Relaxed structures: Ni(001) on YAlO3(100) (orthorhombic perovskite structure)

The metal film is strained to fit the substrate, and the learned potential PET-MAD placed it. DFT then relaxed the substrate's upper half and the film's two nearest planes, with the rest of the film rigid.

The substrate's slab alone (8 Al, 24 O and 8 Y atoms), relaxed in r2SCAN+rVV10:
40
Lattice="0 5.1685 0 -7.3621 0 0 0 0 27.5465" pbc="T T F"
O -7.245 1.645 5.5
O -3.8 1.644 5.5
Y -1.841 2.442 6.146
O -5.522 4.74 6.191
O -1.841 0.217 6.425
Al -7.26 0.127 6.499
Al -3.785 0.127 6.499
Y -5.522 2.555 6.552
O -3.39 3.669 7.439
O -0.292 3.669 7.439
O -7.042 1.036 8.054
O -4.002 1.036 8.054
Y -1.841 5.053 8.748
O -5.522 3.032 8.93
Al -7.33 2.597 9.038
Al -3.714 2.597 9.038
O -1.841 2.171 9.087
Y -5.522 0.053 9.427
O -3.358 4.101 10.169
O -0.323 4.101 10.169
O -7.044 1.522 10.659
O -4 1.522 10.659
Y -1.841 2.634 11.377
O -5.522 4.752 11.712
Al -3.65 0.01 11.772
Al -0.031 0.01 11.772
O -1.841 0.443 11.88
Y -5.522 2.468 12.068
O -3.361 3.617 12.753
O -0.321 3.617 12.753
O -7.068 1.079 13.378
O -3.975 1.079 13.378
Al -3.577 2.709 14.31
Al -0.104 2.709 14.31
Y -1.841 5.138 14.257
O -5.522 2.803 14.386
O -1.841 2.153 14.617
Y -5.522 5.025 14.677
O -3.562 4.224 15.312
O -0.12 4.224 15.312

The strained film alone (24 Ni atoms), relaxed in r2SCAN+rVV10:
24
Lattice="0 5.1685 0 -7.3621 0 0 0 0 27.5465" pbc="T T F"
Ni -6.543 2.268 17.6
Ni -4.089 2.268 17.6
Ni -1.635 2.268 17.6
Ni -6.543 4.852 17.6
Ni -4.089 4.852 17.6
Ni -1.635 4.852 17.6
Ni -5.316 0.975 19.205
Ni -2.862 0.975 19.205
Ni -0.408 0.975 19.205
Ni -5.316 3.559 19.205
Ni -2.862 3.559 19.205
Ni -0.408 3.559 19.205
Ni -6.544 2.266 20.913
Ni -4.09 2.266 20.913
Ni -1.636 2.266 20.913
Ni -6.544 4.85 20.913
Ni -4.09 4.85 20.913
Ni -1.636 4.85 20.913
Ni -5.317 0.974 22.646
Ni -2.863 0.974 22.646
Ni -0.409 0.974 22.646
Ni -5.317 3.558 22.646
Ni -2.863 3.558 22.646
Ni -0.409 3.558 22.646
